Relaxed structures from a DFT study of the coincidence interface of NiAl(110) with Si-terminated 3C-SiC(111)

They can include metastable forms and reference structures, such as a clean host or a free molecule. Learned potentials proposed many of the starting structures, and made any amorphous part.

A slab (Al60C56Ni60Si56), relaxed in r2SCAN with the first 48 atoms held:
232
Lattice="0 8.0993 0 -14.3177 0 0 0 0 33.2712" pbc="T T F"
Si -14.27 0.016 14.148
Si -0.983 2.911 14.12
Si -4.018 3.498 14.118
Si -1.979 5.768 14.142
Si -8.126 6.945 14.142
Si -2.995 0.574 14.16
Si -6.058 1.154 14.225
Si -12.247 2.319 14.171
Si -7.07 4.09 14.178
Si -10.184 4.644 14.177
Si -13.252 5.197 14.164
Si -5.033 6.35 14.151
Si -11.228 7.547 14.176
Si -9.154 1.729 14.262
C -5.705 2.917 14.712
C -0.622 4.632 14.742
C -3.672 5.217 14.737
C -12.919 6.954 14.691
C -1.639 7.537 14.745
C -4.682 0.003 14.84
C -13.958 1.771 14.811
C -2.677 2.325 14.755
C -8.787 3.513 14.832
C -11.867 4.051 14.806
C -6.751 5.821 14.793
C -9.829 6.373 14.819
C -7.776 0.565 14.908
C -10.887 1.192 14.864
Ni -0.546 0.825 16.578
Ni -3.714 1.017 16.59
Al -13.605 2.851 16.622
Al -10.721 2.905 16.564
Al -2.242 3.004 16.626
Al -5.167 3.062 16.647
Ni -9.293 4.966 16.585
Al -13.447 6.874 16.626
Al -2.092 6.977 16.639
Al -7.947 3.015 16.682
Al -10.624 6.895 16.718
Al -7.863 7.053 16.711
Al -5.022 7.127 16.698
Ni -11.882 0.852 16.771
Ni -6.678 0.979 16.805
Ni -12.108 4.767 16.766
Ni -0.666 4.855 16.753
Ni -3.642 5.084 16.753
Ni -6.502 5.178 16.758
Ni -9.283 0.918 16.881
Si -6.137 1.179 6.334
Si -1.993 5.701 6.319
Si -0.983 2.9 6.406
Si -7.144 3.97 6.398
Si -11.217 7.505 6.359
Si -12.235 2.269 6.51
Si -10.203 4.606 6.597
Si -3.043 0.541 6.905
Si -4.104 3.428 6.935
Si -5.097 6.331 6.889
Si -14.297 8.072 6.943
Si -9.198 1.705 6.987
Si -13.287 5.168 6.971
Si -8.17 6.918 6.96
C -7.802 0.569 7.207
C -10.883 1.128 7.215
C -13.95 1.715 7.165
C -2.696 2.303 7.157
C -5.786 2.865 7.226
C -8.842 3.448 7.213
C -11.908 4.029 7.199
C -0.655 4.602 7.214
C -3.715 5.179 7.164
C -6.802 5.746 7.176
C -9.859 6.349 7.2
C -12.912 6.924 7.188
C -1.678 7.467 7.162
C -4.758 8.089 7.155
Si -10.869 1.144 9.136
Si -13.942 1.718 9.102
Si -2.696 2.292 9.129
Si -5.771 2.875 9.124
Si -8.834 3.454 9.142
Si -11.894 4.028 9.14
Si -0.642 4.609 9.111
Si -3.717 5.191 9.125
Si -6.785 5.759 9.144
Si -9.844 6.358 9.133
Si -1.667 7.491 9.13
Si -4.74 8.091 9.124
Si -7.801 0.569 9.166
Si -12.906 6.93 9.15
C -12.566 0.574 9.739
C -1.327 1.148 9.723
C -4.403 1.724 9.745
C -13.595 3.45 9.733
C -2.343 4.041 9.71
C -5.418 4.62 9.742
C -8.482 5.195 9.749
C -11.537 5.779 9.745
C -0.295 6.353 9.743
C -3.368 6.931 9.726
C -6.434 7.513 9.743
C -7.461 2.308 9.769
C -10.531 2.886 9.77
C -9.504 8.097 9.773
Si -12.57 0.577 11.649
Si -1.327 1.156 11.627
Si -13.593 3.464 11.634
Si -2.338 4.053 11.62
Si -5.409 4.627 11.643
Si -0.291 6.361 11.645
Si -3.357 6.939 11.639
Si -9.503 0.005 11.669
Si -4.395 1.728 11.65
Si -7.451 2.31 11.688
Si -10.523 2.888 11.678
Si -8.474 5.196 11.656
Si -11.541 5.782 11.658
Si -6.424 7.524 11.655
C -14.275 0.019 12.242
C -0.979 2.897 12.225
C -4.032 3.478 12.217
C -13.238 5.2 12.241
C -1.991 5.792 12.231
C -5.059 6.376 12.248
C -3.024 0.583 12.251
C -6.091 1.15 12.295
C -9.154 1.738 12.325
C -12.23 2.316 12.274
C -7.106 4.06 12.269
C -10.17 4.632 12.275
C -8.13 6.951 12.26
C -11.195 7.53 12.276
Al -13.555 0.882 18.619
Al -2.141 0.928 18.551
Ni -0.725 2.916 18.631
Ni -6.505 3.005 18.639
Ni -3.637 2.977 18.59
Ni -12.104 6.945 18.633
Ni -3.558 7.025 18.646
Ni -0.651 6.975 18.569
Al -5.041 0.973 18.654
Ni -12.137 2.877 18.671
Ni -9.332 2.938 18.671
Al -13.569 4.924 18.687
Al -10.701 4.937 18.692
Al -7.903 4.996 18.701
Al -5.036 5.018 18.7
Al -2.143 4.975 18.668
Ni -9.276 7.007 18.733
Ni -6.454 7.058 18.732
Al -10.705 0.899 18.798
Al -7.895 0.951 18.818
Ni -3.56 0.917 20.62
Ni -0.716 0.934 20.608
Ni -12.184 0.934 20.724
Ni -6.421 0.91 20.742
Al -13.605 2.94 20.686
Al -10.737 2.95 20.733
Al -2.154 2.941 20.661
Al -7.874 2.959 20.731
Al -5.011 2.95 20.686
Ni -12.169 4.966 20.697
Ni -9.307 4.977 20.709
Ni -6.438 4.981 20.706
Ni -3.565 4.971 20.699
Ni -0.712 4.97 20.692
Al -13.594 6.996 20.676
Al -10.743 6.988 20.739
Al -4.987 7.005 20.712
Al -2.122 7.005 20.663
Ni -9.306 0.92 20.816
Al -7.868 6.996 20.763
Al -13.625 0.923 22.708
Al -4.975 0.923 22.717
Al -2.139 0.923 22.679
Ni -6.419 2.94 22.746
Ni -3.56 2.954 22.726
Ni -0.718 2.954 22.735
Al -13.602 4.976 22.718
Al -10.742 4.974 22.733
Al -7.868 4.969 22.736
Al -4.998 4.968 22.723
Al -2.138 4.972 22.714
Ni -3.558 6.989 22.742
Ni -0.718 6.991 22.724
Al -10.76 0.925 22.763
Al -7.849 0.923 22.768
Ni -12.187 2.949 22.757
Ni -9.305 2.936 22.764
Ni -12.189 7.008 22.751
Ni -9.308 7.008 22.78
Ni -6.416 6.994 22.773
Ni -12.193 0.924 24.747
Ni -6.412 0.921 24.749
Ni -3.555 0.923 24.721
Ni -0.724 0.924 24.719
Ni -12.18 4.966 24.736
Ni -9.305 4.973 24.734
Ni -6.425 4.979 24.736
Ni -3.563 4.976 24.737
Ni -0.716 4.966 24.737
Ni -9.305 0.921 24.757
Al -13.611 2.946 24.763
Al -10.742 2.948 24.771
Al -7.86 2.949 24.767
Al -4.992 2.949 24.756
Al -2.143 2.947 24.752
Al -13.611 6.995 24.759
Al -10.749 6.995 24.774
Al -7.864 6.997 24.78
Al -4.988 6.999 24.77
Al -2.136 6.998 24.755
Ni -12.178 2.944 26.678
Ni -9.3 2.945 26.674
Ni -6.423 2.95 26.673
Ni -0.721 2.948 26.676
Ni -3.567 2.951 26.672
Ni -12.183 6.996 26.679
Ni -9.308 7 26.68
Ni -6.423 7.001 26.683
Ni -3.559 6.997 26.68
Ni -0.716 6.994 26.676
Al -13.613 0.922 26.859
Al -10.744 0.923 26.857
Al -7.862 0.924 26.855
Al -4.989 0.925 26.858
Al -2.141 0.924 26.858
Al -13.602 4.97 26.859
Al -10.737 4.971 26.856
Al -7.868 4.973 26.854
Al -5 4.974 26.857
Al -2.141 4.972 26.858

A slab (Al60C56Ni60Si56), relaxed in r2SCAN with the first 48 atoms held:
232
Lattice="0 8.0993 0 -14.3177 0 0 0 0 33.2712" pbc="T T F"
Si -14.27 0.016 14.148
Si -0.983 2.911 14.12
Si -4.018 3.498 14.118
Si -1.979 5.768 14.142
Si -8.126 6.945 14.142
Si -2.995 0.574 14.16
Si -6.058 1.154 14.225
Si -12.247 2.319 14.171
Si -7.07 4.09 14.178
Si -10.184 4.644 14.177
Si -13.252 5.197 14.164
Si -5.033 6.35 14.151
Si -11.228 7.547 14.176
Si -9.154 1.729 14.262
C -5.705 2.917 14.712
C -0.622 4.632 14.742
C -3.672 5.217 14.737
C -12.919 6.954 14.691
C -1.639 7.537 14.745
C -4.682 0.003 14.84
C -13.958 1.771 14.811
C -2.677 2.325 14.755
C -8.787 3.513 14.832
C -11.867 4.051 14.806
C -6.751 5.821 14.793
C -9.829 6.373 14.819
C -7.776 0.565 14.908
C -10.887 1.192 14.864
Ni -0.546 0.825 16.578
Ni -3.714 1.017 16.59
Al -13.605 2.851 16.622
Al -10.721 2.905 16.564
Al -2.242 3.004 16.626
Al -5.167 3.062 16.647
Ni -9.293 4.966 16.585
Al -13.447 6.874 16.626
Al -2.092 6.977 16.639
Al -7.947 3.015 16.682
Al -10.624 6.895 16.718
Al -7.863 7.053 16.711
Al -5.022 7.127 16.698
Ni -11.882 0.852 16.771
Ni -6.678 0.979 16.805
Ni -12.108 4.767 16.766
Ni -0.666 4.855 16.753
Ni -3.642 5.084 16.753
Ni -6.502 5.178 16.758
Ni -9.283 0.918 16.881
Si -3.042 0.543 6.622
Si -6.115 1.13 6.634
Si -9.175 1.706 6.645
Si -12.238 2.284 6.638
Si -0.99 2.859 6.625
Si -4.072 3.437 6.628
Si -7.138 4.016 6.643
Si -10.193 4.597 6.648
Si -13.257 5.175 6.632
Si -2.016 5.747 6.62
Si -5.091 6.332 6.625
Si -8.152 6.918 6.64
Si -11.216 7.492 6.638
Si -14.287 8.063 6.628
C -7.807 0.559 7.247
C -10.872 1.136 7.245
C -13.941 1.708 7.225
C -2.695 2.289 7.215
C -5.768 2.871 7.24
C -11.892 4.027 7.243
C -0.642 4.604 7.219
C -3.719 5.183 7.216
C -6.787 5.762 7.233
C -9.848 6.344 7.242
C -12.915 6.92 7.231
C -1.672 7.492 7.218
C -4.743 8.077 7.222
C -8.831 3.446 7.256
Si -7.803 0.566 9.149
Si -10.869 1.143 9.147
Si -13.94 1.715 9.128
Si -2.695 2.296 9.121
Si -5.764 2.876 9.144
Si -11.889 4.033 9.146
Si -0.64 4.612 9.122
Si -3.714 5.192 9.12
Si -6.781 5.771 9.136
Si -9.845 6.352 9.146
Si -12.912 6.925 9.135
Si -1.667 7.5 9.122
Si -4.738 8.083 9.127
Si -8.825 3.453 9.158
C -1.327 1.146 9.732
C -4.396 1.723 9.747
C -13.592 3.457 9.742
C -2.343 4.042 9.724
C -5.414 4.623 9.745
C -0.294 6.355 9.74
C -3.369 6.934 9.737
C -12.569 0.569 9.755
C -7.46 2.304 9.781
C -10.523 2.881 9.779
C -8.479 5.201 9.762
C -11.542 5.779 9.76
C -6.436 7.513 9.754
C -9.501 8.096 9.769
Si -1.328 1.154 11.627
Si -4.392 1.73 11.648
Si -13.593 3.47 11.636
Si -2.34 4.053 11.617
Si -5.406 4.628 11.641
Si -0.29 6.361 11.64
Si -3.359 6.941 11.635
Si -9.5 0.006 11.667
Si -12.574 0.575 11.65
Si -7.452 2.308 11.688
Si -10.519 2.886 11.681
Si -8.473 5.2 11.656
Si -11.544 5.78 11.658
Si -6.425 7.522 11.65
C -14.276 0.018 12.25
C -0.979 2.897 12.232
C -4.033 3.478 12.226
C -1.99 5.793 12.236
C -3.024 0.583 12.258
C -6.089 1.149 12.3
C -9.154 1.736 12.335
C -12.231 2.316 12.279
C -7.106 4.06 12.274
C -10.17 4.632 12.282
C -13.239 5.202 12.253
C -5.06 6.376 12.256
C -8.13 6.953 12.268
C -11.193 7.53 12.28
Al -13.554 0.881 18.619
Al -2.14 0.928 18.552
Ni -0.725 2.916 18.634
Ni -6.505 3.005 18.641
Ni -3.637 2.977 18.592
Ni -12.105 6.944 18.635
Ni -3.559 7.025 18.648
Ni -0.651 6.975 18.57
Al -5.042 0.973 18.654
Ni -12.137 2.877 18.675
Ni -9.332 2.939 18.672
Al -13.569 4.924 18.687
Al -10.702 4.937 18.692
Al -7.902 4.996 18.701
Al -5.036 5.018 18.7
Al -2.143 4.975 18.668
Ni -9.276 7.006 18.735
Ni -6.454 7.057 18.735
Al -10.705 0.899 18.798
Al -7.895 0.951 18.817
Ni -3.56 0.917 20.62
Ni -0.716 0.933 20.608
Ni -12.183 0.933 20.725
Ni -6.422 0.91 20.743
Al -13.605 2.939 20.688
Al -10.737 2.949 20.734
Al -2.153 2.941 20.663
Al -7.874 2.958 20.732
Al -5.011 2.95 20.687
Ni -12.169 4.965 20.697
Ni -9.307 4.977 20.709
Ni -6.438 4.981 20.707
Ni -3.565 4.971 20.699
Ni -0.712 4.97 20.693
Al -13.594 6.996 20.677
Al -10.742 6.987 20.74
Al -4.987 7.005 20.714
Al -2.123 7.005 20.664
Ni -9.306 0.92 20.817
Al -7.868 6.995 20.765
Al -13.625 0.922 22.709
Al -4.975 0.922 22.718
Al -2.139 0.922 22.68
Ni -6.419 2.939 22.746
Ni -3.56 2.953 22.727
Ni -0.718 2.953 22.736
Al -13.602 4.975 22.719
Al -10.742 4.973 22.733
Al -7.868 4.968 22.737
Al -4.998 4.967 22.724
Al -2.138 4.971 22.715
Ni -3.558 6.988 22.743
Ni -0.718 6.991 22.725
Al -10.759 0.924 22.764
Al -7.85 0.922 22.769
Ni -12.187 2.948 22.758
Ni -9.305 2.936 22.765
Ni -12.189 7.007 22.751
Ni -9.308 7.008 22.782
Ni -6.416 6.993 22.775
Ni -12.193 0.922 24.748
Ni -3.555 0.922 24.722
Ni -0.724 0.923 24.72
Ni -12.18 4.965 24.737
Ni -9.305 4.972 24.735
Ni -6.425 4.978 24.737
Ni -3.563 4.975 24.738
Ni -0.716 4.965 24.738
Ni -9.305 0.92 24.758
Ni -6.412 0.919 24.751
Al -13.611 2.945 24.764
Al -10.742 2.947 24.772
Al -7.86 2.948 24.768
Al -4.992 2.948 24.757
Al -2.143 2.946 24.753
Al -13.611 6.994 24.759
Al -10.749 6.994 24.775
Al -7.864 6.995 24.781
Al -4.988 6.997 24.771
Al -2.136 6.996 24.755
Ni -12.178 2.943 26.679
Ni -9.3 2.944 26.674
Ni -6.423 2.948 26.674
Ni -3.567 2.95 26.673
Ni -0.721 2.947 26.677
Ni -12.183 6.995 26.68
Ni -9.308 6.999 26.681
Ni -6.423 6.999 26.684
Ni -3.559 6.995 26.68
Ni -0.716 6.992 26.677
Al -13.613 0.921 26.86
Al -10.744 0.922 26.858
Al -7.861 0.923 26.856
Al -4.989 0.923 26.859
Al -2.141 0.922 26.859
Al -13.602 4.968 26.86
Al -10.737 4.969 26.856
Al -7.868 4.972 26.854
Al -5 4.973 26.858
Al -2.141 4.97 26.859
